Relaxed structures from a DFT study of interstitial Ru at the Lomer edge dislocation in Si (Fd-3m)

They can include metastable forms and reference structures, such as a clean host or a free molecule. Learned potentials proposed many of the starting structures, and made any amorphous part.

The defect in the perfect supercell (RuSi576, net moment 2 μB), relaxed in r2SCAN:
577
Lattice="20.0042 -18.8602 0 20.0042 18.8602 0 0 0 15.3993" pbc="T T T"
Si 11.115 -10.217 -0.002
Si 24.457 -10.225 -0.001
Si 26.674 -9.431 -0.001
Si 26.684 -7.076 -0.001
Si 28.896 -6.278 -0.001
Si 28.896 -3.924 -0.001
Si 35.568 -3.925 -0.001
Si 24.45 -3.143 -0.001
Si 31.12 -3.143 -0.001
Si 24.45 -0.786 -0.001
Si 31.119 -0.786 -0.001
Si 37.788 -0.784 -0.001
Si 0.002 0 -0.002
Si 20.005 0 -0.002
Si 26.673 0 -0.001
Si 33.342 0 -0.001
Si 20.005 2.357 -0.001
Si 26.673 2.357 -0.001
Si 33.342 2.357 -0.001
Si 22.227 3.143 -0.001
Si 28.896 3.143 -0.001
Si 35.564 3.143 -0.001
Si 22.227 5.501 -0.001
Si 28.896 5.5 -0.001
Si 17.78 6.286 -0.001
Si 24.45 6.286 -0.001
Si 31.119 6.286 -0.001
Si 17.785 8.643 -0.001
Si 24.451 8.643 -0.001
Si 11.196 8.673 -0.001
Si 13.39 9.449 -0.001
Si 20.007 9.429 -0.001
Si 26.674 9.429 -0.001
Si 13.344 11.803 -0.001
Si 20.005 11.787 -0.001
Si 26.673 11.786 -0.001
Si 15.568 12.58 -0.001
Si 22.228 12.572 -0.001
Si 22.227 14.929 -0.001
Si 17.786 15.719 -0.001
Si 18.894 -15.717 1.923
Si 18.894 -13.36 1.923
Si 25.564 -13.354 1.913
Si 14.449 -12.575 1.923
Si 21.116 -12.574 1.924
Si 14.448 -10.217 1.923
Si 21.117 -10.216 1.922
Si 10.003 -9.431 1.923
Si 16.671 -9.431 1.923
Si 23.341 -9.431 1.92
Si 10.003 -7.074 1.923
Si 16.671 -7.073 1.923
Si 23.34 -7.074 1.922
Si 30.002 -7.076 1.915
Si 12.226 -6.289 1.923
Si 18.894 -6.287 1.923
Si 25.563 -6.288 1.92
Si 32.227 -6.289 1.924
Si 5.558 -3.931 1.923
Si 12.226 -3.931 1.923
Si 18.894 -3.93 1.923
Si 25.562 -3.93 1.923
Si 32.23 -3.931 1.924
Si 7.78 -3.146 1.923
Si 14.448 -3.144 1.923
Si 21.116 -3.144 1.923
Si 27.784 -3.143 1.925
Si 34.453 -3.144 1.924
Si 1.113 -0.786 1.924
Si 7.78 -0.789 1.924
Si 14.448 -0.786 1.923
Si 21.116 -0.786 1.923
Si 27.784 -0.785 1.924
Si 34.453 -0.786 1.924
Si 3.336 0 1.923
Si 10.005 -0.01 1.926
Si 16.671 0 1.923
Si 23.339 0 1.923
Si 30.007 0 1.924
Si 36.676 0 1.924
Si 10.009 2.345 1.933
Si 3.336 2.358 1.923
Si 16.671 2.357 1.923
Si 23.339 2.358 1.924
Si 30.007 2.357 1.924
Si 36.676 2.357 1.924
Si 5.559 3.147 1.922
Si 12.225 3.147 1.922
Si 18.893 3.143 1.923
Si 25.562 3.143 1.924
Si 32.23 3.143 1.924
Si 12.217 5.507 1.926
Si 18.893 5.501 1.924
Si 25.562 5.5 1.924
Si 32.23 5.5 1.924
Si 7.781 6.286 1.923
Si 14.444 6.286 1.923
Si 21.116 6.286 1.924
Si 27.785 6.286 1.924
Si 14.462 8.642 1.934
Si 21.118 8.644 1.924
Si 27.785 8.643 1.924
Si 10.005 9.43 1.924
Si 16.681 9.431 1.928
Si 23.34 9.429 1.924
Si 16.673 11.789 1.925
Si 23.339 11.786 1.924
Si 18.896 12.574 1.925
Si 25.562 12.572 1.924
Si 18.895 14.932 1.924
Si 21.118 15.717 1.924
Si 27.746 -10.188 1.993
Si 20.005 -16.503 3.848
Si 22.228 -15.717 3.848
Si 15.56 -13.36 3.848
Si 22.23 -13.36 3.847
Si 17.783 -12.574 3.848
Si 24.454 -12.574 3.845
Si 11.114 -10.217 3.848
Si 17.782 -10.217 3.847
Si 13.337 -9.431 3.848
Si 20.005 -9.43 3.847
Si 13.337 -7.074 3.848
Si 20.005 -7.073 3.848
Si 8.892 -6.288 3.849
Si 15.559 -6.287 3.847
Si 22.228 -6.287 3.847
Si 28.897 -6.289 3.846
Si 8.892 -3.931 3.849
Si 15.56 -3.93 3.847
Si 22.228 -3.93 3.848
Si 28.896 -3.931 3.848
Si 35.564 -3.93 3.849
Si 4.447 -3.143 3.848
Si 11.116 -3.148 3.849
Si 17.782 -3.144 3.847
Si 24.45 -3.143 3.848
Si 31.119 -3.144 3.849
Si 4.447 -0.786 3.848
Si 17.782 -0.786 3.848
Si 24.45 -0.785 3.848
Si 31.119 -0.786 3.849
Si 37.787 -0.786 3.849
Si 0.001 0 3.848
Si 6.67 0.001 3.847
Si 13.337 0 3.847
Si 20.005 0 3.848
Si 26.673 0 3.849
Si 33.342 0 3.849
Si 6.67 2.359 3.846
Si 13.337 2.358 3.847
Si 20.005 2.357 3.848
Si 26.673 2.357 3.849
Si 33.342 2.357 3.849
Si 8.892 3.147 3.846
Si 15.56 3.143 3.848
Si 22.227 3.144 3.848
Si 28.896 3.143 3.849
Si 35.564 3.143 3.849
Si 8.9 5.506 3.842
Si 15.558 5.5 3.847
Si 22.227 5.501 3.849
Si 28.896 5.5 3.849
Si 17.782 6.286 3.849
Si 24.45 6.286 3.849
Si 31.119 6.286 3.849
Si 11.113 8.635 3.844
Si 24.451 8.643 3.849
Si 13.334 9.429 3.848
Si 26.674 9.429 3.849
Si 13.336 11.786 3.848
Si 20.007 11.788 3.849
Si 26.674 11.786 3.849
Si 15.559 12.573 3.849
Si 22.229 12.573 3.849
Si 22.229 14.931 3.849
Si 17.783 15.716 3.849
Si 24.434 -10.218 3.853
Si 26.646 -9.411 3.89
Si 26.669 -7.057 3.853
Si 11.117 -0.792 3.851
Si 11.119 6.284 3.855
Si 17.788 8.644 3.852
Si 20.009 9.43 3.851
Si 18.894 -15.717 5.773
Si 18.895 -13.36 5.773
Si 25.564 -13.359 5.771
Si 14.449 -12.575 5.773
Si 21.117 -12.574 5.772
Si 14.448 -10.217 5.772
Si 21.11 -10.216 5.775
Si 27.787 -10.218 5.783
Si 10.004 -9.431 5.773
Si 16.67 -9.431 5.772
Si 23.33 -9.429 5.778
Si 10.004 -7.074 5.773
Si 16.671 -7.073 5.772
Si 23.337 -7.071 5.774
Si 30.007 -7.074 5.772
Si 12.226 -6.289 5.774
Si 18.893 -6.287 5.772
Si 25.557 -6.279 5.778
Si 32.23 -6.287 5.774
Si 5.558 -3.93 5.773
Si 12.227 -3.932 5.774
Si 18.893 -3.929 5.772
Si 25.56 -3.923 5.775
Si 32.23 -3.93 5.774
Si 7.781 -3.144 5.773
Si 14.449 -3.144 5.772
Si 21.116 -3.143 5.772
Si 27.785 -3.144 5.774
Si 34.453 -3.144 5.774
Si 1.113 -0.786 5.773
Si 7.781 -0.786 5.772
Si 14.449 -0.787 5.772
Si 21.116 -0.786 5.773
Si 27.785 -0.786 5.774
Si 34.453 -0.786 5.774
Si 3.336 0 5.773
Si 10.003 0 5.772
Si 16.671 0 5.773
Si 23.338 0.001 5.772
Si 30.007 0 5.774
Si 36.675 -0.001 5.774
Si 3.336 2.357 5.772
Si 10.003 2.358 5.771
Si 16.671 2.357 5.773
Si 23.339 2.358 5.773
Si 30.007 2.357 5.774
Si 36.675 2.357 5.773
Si 5.558 3.143 5.772
Si 12.226 3.142 5.773
Si 18.894 3.143 5.774
Si 25.562 3.143 5.774
Si 32.23 3.142 5.774
Si 12.229 5.498 5.777
Si 18.894 5.5 5.773
Si 25.562 5.5 5.774
Si 32.23 5.5 5.774
Si 7.782 6.286 5.769
Si 14.45 6.287 5.774
Si 21.116 6.286 5.774
Si 27.785 6.286 5.774
Si 14.448 8.644 5.773
Si 21.119 8.644 5.775
Si 27.785 8.643 5.773
Si 10.005 9.429 5.77
Si 16.671 9.43 5.774
Si 23.341 9.43 5.774
Si 16.671 11.787 5.774
Si 23.34 11.787 5.774
Si 18.894 12.573 5.774
Si 25.562 12.573 5.774
Si 18.894 14.931 5.774
Si 21.117 15.716 5.774
Si 20.006 -16.503 7.698
Si 22.228 -15.717 7.697
Si 15.56 -13.36 7.698
Si 22.229 -13.36 7.697
Si 17.783 -12.574 7.698
Si 24.452 -12.574 7.697
Si 11.115 -10.217 7.698
Si 17.778 -10.217 7.698
Si 24.448 -10.217 7.698
Si 13.338 -9.432 7.698
Si 19.998 -9.43 7.698
Si 26.67 -9.428 7.698
Si 13.338 -7.075 7.698
Si 20.003 -7.072 7.698
Si 26.673 -7.07 7.698
Si 8.892 -6.287 7.698
Si 15.56 -6.287 7.698
Si 22.225 -6.285 7.698
Si 28.897 -6.288 7.699
Si 8.892 -3.93 7.698
Si 15.56 -3.93 7.697
Si 22.226 -3.928 7.698
Si 28.896 -3.93 7.699
Si 35.564 -3.93 7.699
Si 4.447 -3.144 7.698
Si 11.115 -3.144 7.697
Si 17.782 -3.144 7.698
Si 24.447 -3.137 7.698
Si 31.118 -3.144 7.699
Si 4.447 -0.786 7.698
Si 11.115 -0.786 7.697
Si 17.782 -0.786 7.698
Si 24.449 -0.782 7.698
Si 31.119 -0.787 7.699
Si 37.787 -0.786 7.698
Si 0.001 -0.001 7.698
Si 6.669 0 7.697
Si 13.338 -0.001 7.697
Si 20.005 0 7.698
Si 26.673 0 7.699
Si 33.341 -0.001 7.699
Si 6.669 2.357 7.697
Si 13.338 2.356 7.697
Si 20.005 2.357 7.699
Si 26.673 2.357 7.699
Si 33.341 2.357 7.699
Si 8.892 3.143 7.697
Si 15.56 3.143 7.698
Si 22.228 3.143 7.699
Si 28.896 3.143 7.699
Si 35.564 3.142 7.698
Si 8.892 5.5 7.697
Si 15.561 5.5 7.698
Si 22.227 5.5 7.699
Si 28.896 5.5 7.699
Si 11.114 6.287 7.698
Si 17.783 6.287 7.699
Si 24.45 6.286 7.699
Si 31.119 6.286 7.698
Si 11.115 8.644 7.698
Si 17.782 8.644 7.699
Si 24.453 8.644 7.699
Si 13.337 9.43 7.699
Si 20.005 9.43 7.699
Si 26.675 9.429 7.698
Si 13.337 11.787 7.699
Si 20.005 11.787 7.699
Si 26.674 11.787 7.698
Si 15.56 12.573 7.699
Si 22.228 12.573 7.699
Si 22.228 14.93 7.698
Si 17.782 15.716 7.699
Si 18.894 -15.717 9.623
Si 18.895 -13.36 9.623
Si 25.563 -13.36 9.623
Si 14.448 -12.575 9.623
Si 21.118 -12.574 9.623
Si 14.448 -10.217 9.623
Si 21.11 -10.216 9.62
Si 27.788 -10.218 9.612
Si 10.004 -9.431 9.623
Si 16.67 -9.431 9.624
Si 23.33 -9.429 9.618
Si 10.003 -7.074 9.623
Si 16.671 -7.073 9.623
Si 23.337 -7.071 9.622
Si 30.007 -7.074 9.625
Si 12.226 -6.289 9.622
Si 18.893 -6.287 9.623
Si 25.557 -6.279 9.618
Si 32.23 -6.287 9.624
Si 5.558 -3.93 9.623
Si 12.227 -3.932 9.621
Si 18.893 -3.929 9.623
Si 25.559 -3.923 9.621
Si 32.23 -3.93 9.624
Si 7.781 -3.144 9.623
Si 14.449 -3.144 9.623
Si 21.116 -3.143 9.624
Si 27.784 -3.144 9.624
Si 34.453 -3.144 9.624
Si 1.113 -0.786 9.623
Si 7.781 -0.786 9.622
Si 14.449 -0.786 9.623
Si 21.116 -0.786 9.623
Si 27.785 -0.787 9.623
Si 34.453 -0.787 9.623
Si 3.335 -0.001 9.623
Si 10.003 0 9.622
Si 16.671 0 9.623
Si 23.338 0.001 9.624
Si 30.007 -0.001 9.623
Si 36.676 -0.001 9.623
Si 3.335 2.357 9.622
Si 10.003 2.358 9.623
Si 16.671 2.357 9.623
Si 23.339 2.358 9.624
Si 30.007 2.357 9.624
Si 36.676 2.357 9.623
Si 5.558 3.143 9.622
Si 12.226 3.142 9.622
Si 18.894 3.143 9.623
Si 25.562 3.143 9.624
Si 32.23 3.142 9.623
Si 12.228 5.499 9.619
Si 18.893 5.5 9.624
Si 25.562 5.5 9.624
Si 32.23 5.5 9.623
Si 7.782 6.285 9.625
Si 14.45 6.287 9.623
Si 21.116 6.286 9.624
Si 27.785 6.286 9.623
Si 14.447 8.644 9.624
Si 21.119 8.644 9.623
Si 27.785 8.643 9.623
Si 10.005 9.429 9.626
Si 16.671 9.43 9.624
Si 23.341 9.429 9.623
Si 16.671 11.787 9.624
Si 23.34 11.787 9.623
Si 18.894 12.573 9.624
Si 25.562 12.573 9.623
Si 18.894 14.931 9.623
Si 21.116 15.716 9.623
Si 20.005 -16.503 11.548
Si 22.228 -15.717 11.547
Si 15.56 -13.36 11.548
Si 22.23 -13.36 11.548
Si 17.782 -12.574 11.547
Si 24.453 -12.575 11.55
Si 11.114 -10.217 11.548
Si 17.782 -10.217 11.548
Si 24.435 -10.218 11.542
Si 13.337 -9.431 11.548
Si 20.005 -9.431 11.549
Si 26.647 -9.411 11.505
Si 13.337 -7.074 11.547
Si 20.005 -7.073 11.548
Si 26.669 -7.057 11.543
Si 8.892 -6.289 11.547
Si 15.559 -6.287 11.548
Si 22.228 -6.287 11.549
Si 8.892 -3.931 11.547
Si 15.559 -3.93 11.548
Si 22.228 -3.93 11.548
Si 28.896 -3.931 11.549
Si 35.564 -3.93 11.549
Si 4.447 -3.144 11.548
Si 11.115 -3.148 11.546
Si 17.782 -3.143 11.548
Si 24.45 -3.144 11.549
Si 31.118 -3.144 11.549
Si 4.447 -0.786 11.547
Si 11.116 -0.792 11.544
Si 17.782 -0.786 11.548
Si 24.45 -0.786 11.549
Si 31.119 -0.786 11.548
Si 37.787 -0.787 11.548
Si 0.001 -0.001 11.548
Si 6.67 0.001 11.547
Si 13.337 0 11.547
Si 20.005 0 11.548
Si 26.673 0 11.548
Si 33.342 -0.001 11.548
Si 6.67 2.359 11.547
Si 13.337 2.358 11.548
Si 20.005 2.357 11.548
Si 26.673 2.357 11.549
Si 33.342 2.357 11.548
Si 8.892 3.146 11.548
Si 15.559 3.143 11.548
Si 22.227 3.144 11.549
Si 28.896 3.143 11.549
Si 35.564 3.143 11.548
Si 15.558 5.5 11.549
Si 22.227 5.501 11.549
Si 28.896 5.5 11.549
Si 11.118 6.283 11.541
Si 17.781 6.286 11.549
Si 24.45 6.286 11.549
Si 31.119 6.286 11.548
Si 17.788 8.644 11.546
Si 24.451 8.643 11.548
Si 13.333 9.429 11.549
Si 20.009 9.43 11.547
Si 26.674 9.429 11.548
Si 13.335 11.786 11.549
Si 20.007 11.787 11.548
Si 26.673 11.786 11.548
Si 15.559 12.573 11.549
Si 22.229 12.573 11.548
Si 22.229 14.931 11.548
Si 17.782 15.716 11.549
Si 28.898 -6.289 11.551
Si 8.899 5.506 11.552
Si 11.111 8.635 11.554
Si 27.744 -10.188 13.403
Si 18.894 -15.717 13.473
Si 18.893 -13.36 13.472
Si 25.564 -13.354 13.481
Si 14.449 -12.574 13.473
Si 21.116 -12.574 13.471
Si 14.448 -10.217 13.473
Si 21.118 -10.216 13.473
Si 10.003 -9.431 13.473
Si 16.671 -9.431 13.473
Si 23.342 -9.432 13.476
Si 10.003 -7.074 13.473
Si 16.671 -7.073 13.472
Si 23.341 -7.074 13.474
Si 30.002 -7.076 13.483
Si 12.226 -6.289 13.473
Si 18.893 -6.287 13.473
Si 25.564 -6.289 13.476
Si 32.227 -6.289 13.474
Si 5.557 -3.931 13.472
Si 12.226 -3.931 13.472
Si 18.893 -3.93 13.473
Si 25.562 -3.931 13.474
Si 32.229 -3.931 13.473
Si 7.78 -3.146 13.472
Si 14.448 -3.144 13.472
Si 21.116 -3.144 13.473
Si 27.784 -3.143 13.473
Si 34.452 -3.144 13.473
Si 1.113 -0.786 13.473
Si 7.78 -0.789 13.471
Si 14.448 -0.786 13.473
Si 21.116 -0.786 13.473
Si 27.785 -0.786 13.473
Si 34.453 -0.786 13.473
Si 3.336 0 13.472
Si 10.005 -0.011 13.469
Si 16.671 0 13.473
Si 23.339 0 13.473
Si 30.007 -0.001 13.473
Si 36.675 -0.001 13.473
Si 10.009 2.345 13.461
Si 3.336 2.358 13.472
Si 16.671 2.357 13.473
Si 23.339 2.357 13.473
Si 30.007 2.357 13.473
Si 36.676 2.357 13.473
Si 5.559 3.147 13.472
Si 12.225 3.147 13.473
Si 18.893 3.143 13.473
Si 25.562 3.143 13.473
Si 32.23 3.143 13.473
Si 12.217 5.506 13.469
Si 18.893 5.5 13.473
Si 25.562 5.5 13.473
Si 32.23 5.5 13.473
Si 7.781 6.286 13.472
Si 14.444 6.286 13.474
Si 21.116 6.286 13.474
Si 27.784 6.286 13.473
Si 14.461 8.642 13.463
Si 21.118 8.644 13.473
Si 27.785 8.643 13.473
Si 10.003 9.43 13.473
Si 16.681 9.431 13.47
Si 23.34 9.429 13.473
Si 16.674 11.789 13.472
Si 23.339 11.786 13.473
Si 18.896 12.574 13.473
Si 25.562 12.572 13.473
Si 18.895 14.931 13.473
Si 21.117 15.717 13.473
Si 20.006 -16.503 15.397
Si 22.228 -15.718 15.397
Si 15.56 -13.36 15.398
Si 22.223 -13.361 15.397
Si 17.783 -12.574 15.397
Si 24.443 -12.577 15.396
Si 17.782 -10.217 15.397
Si 13.337 -9.431 15.398
Si 20.005 -9.431 15.397
Si 13.337 -7.074 15.397
Si 20.005 -7.073 15.397
Si 8.892 -6.288 15.398
Si 15.56 -6.287 15.397
Si 22.228 -6.287 15.397
Si 8.892 -3.931 15.397
Si 15.56 -3.93 15.397
Si 22.228 -3.93 15.398
Si 4.445 -3.148 15.398
Si 11.115 -3.146 15.397
Si 17.782 -3.144 15.397
Si 4.443 -0.791 15.397
Si 11.116 -0.789 15.397
Si 17.782 -0.786 15.397
Si 6.665 -0.01 15.397
Si 13.337 0.001 15.397
Si 6.657 2.345 15.397
Si 13.336 2.359 15.397
Si 8.892 3.087 15.396
Si 15.559 3.143 15.398
Si 8.892 5.413 15.397
Si 15.557 5.501 15.398
Si 11.114 6.287 15.397
Ru 8.893 7.858 15.398
